Relaxed structures from a DFT study of Y on Zr's site in HfZrO4 (P-1)

They can include metastable forms and reference structures, such as a clean host or a free molecule. Learned potentials proposed many of the starting structures, and made any amorphous part.

A periodic cell (Hf12O48YZr11, net moment 1 μB), relaxed in DD-RSH-CAM:
72
Lattice="-6.0065 5.1987 -5.2178 -6.0416 -5.2094 -5.2139 -3.3502 0.0228 10.493" pbc="T T T"
O -8.446 -0.906 -7.052
Y -10.335 0.09 -6.749
Hf -7.358 -2.402 -6.298
O -8.975 1.751 -5.973
O -11.012 -1.381 -5.245
O -6.252 -3.946 -5.107
O -6.259 1.281 -5.093
O -11.367 1.305 -5.019
O -8.128 -1.73 -4.417
O -8.092 3.505 -4.433
Hf -9.847 -2.821 -4.106
Hf -9.844 2.435 -4.036
Zr -12.061 -0.229 -3.674
Zr -6.928 -0.237 -3.691
O -8.642 0.894 -3.447
O -5.429 3.775 -2.754
O -10.488 -1.333 -2.69
O -5.348 -1.339 -2.713
O -5.9 -3.82 -2.526
O -5.798 1.297 -2.461
O -10.917 1.363 -2.425
O -2.541 -0.972 -1.825
O -12.79 -0.878 -1.783
O -7.673 -0.893 -1.817
O -7.659 4.318 -1.784
Zr -9.381 0.202 -1.491
Zr -4.232 0.202 -1.496
Zr -14.465 0.272 -1.473
Hf -6.472 -2.396 -1.072
Hf -6.495 2.783 -1.062
O -8.191 1.699 -0.764
O -3.038 1.698 -0.771
O -8.189 -3.478 -0.749
O -10.055 -1.259 -0.086
O -4.879 -1.303 -0.099
O -5.361 1.229 0.142
O -10.484 1.285 0.168
O -12.368 -1.706 0.849
O -7.226 -1.686 0.8
O -7.259 3.51 0.812
Hf -8.931 -2.794 1.128
Hf -8.93 2.394 1.124
Zr -0.926 -0.201 1.532
Zr -11.172 -0.201 1.577
Zr -6.051 -0.208 1.551
O -2.631 0.88 1.85
O -12.828 0.953 1.833
O -7.735 -4.279 1.866
O -7.727 0.912 1.862
O -9.537 -1.326 2.519
O -4.473 -1.322 2.538
O -9.558 3.904 2.536
O -10.055 -3.845 2.782
O -10.013 1.393 2.79
O -4.918 1.365 2.771
O -6.772 -0.872 3.434
Zr -8.476 0.222 3.742
Zr -3.34 0.245 3.744
Hf -5.589 -2.361 4.197
Hf -5.577 2.83 4.178
Hf -10.554 2.912 4.182
O -7.3 -3.441 4.473
O -7.287 1.724 4.488
O -4.024 -1.25 5.146
O -9.085 3.977 5.146
O -9.16 -1.245 5.164
O -4.463 1.292 5.388
O -6.347 -1.664 6.044
Hf -8.054 -2.804 6.374
Hf -8.023 2.378 6.374
Zr -5.139 -0.201 6.783
O -6.825 0.911 7.125
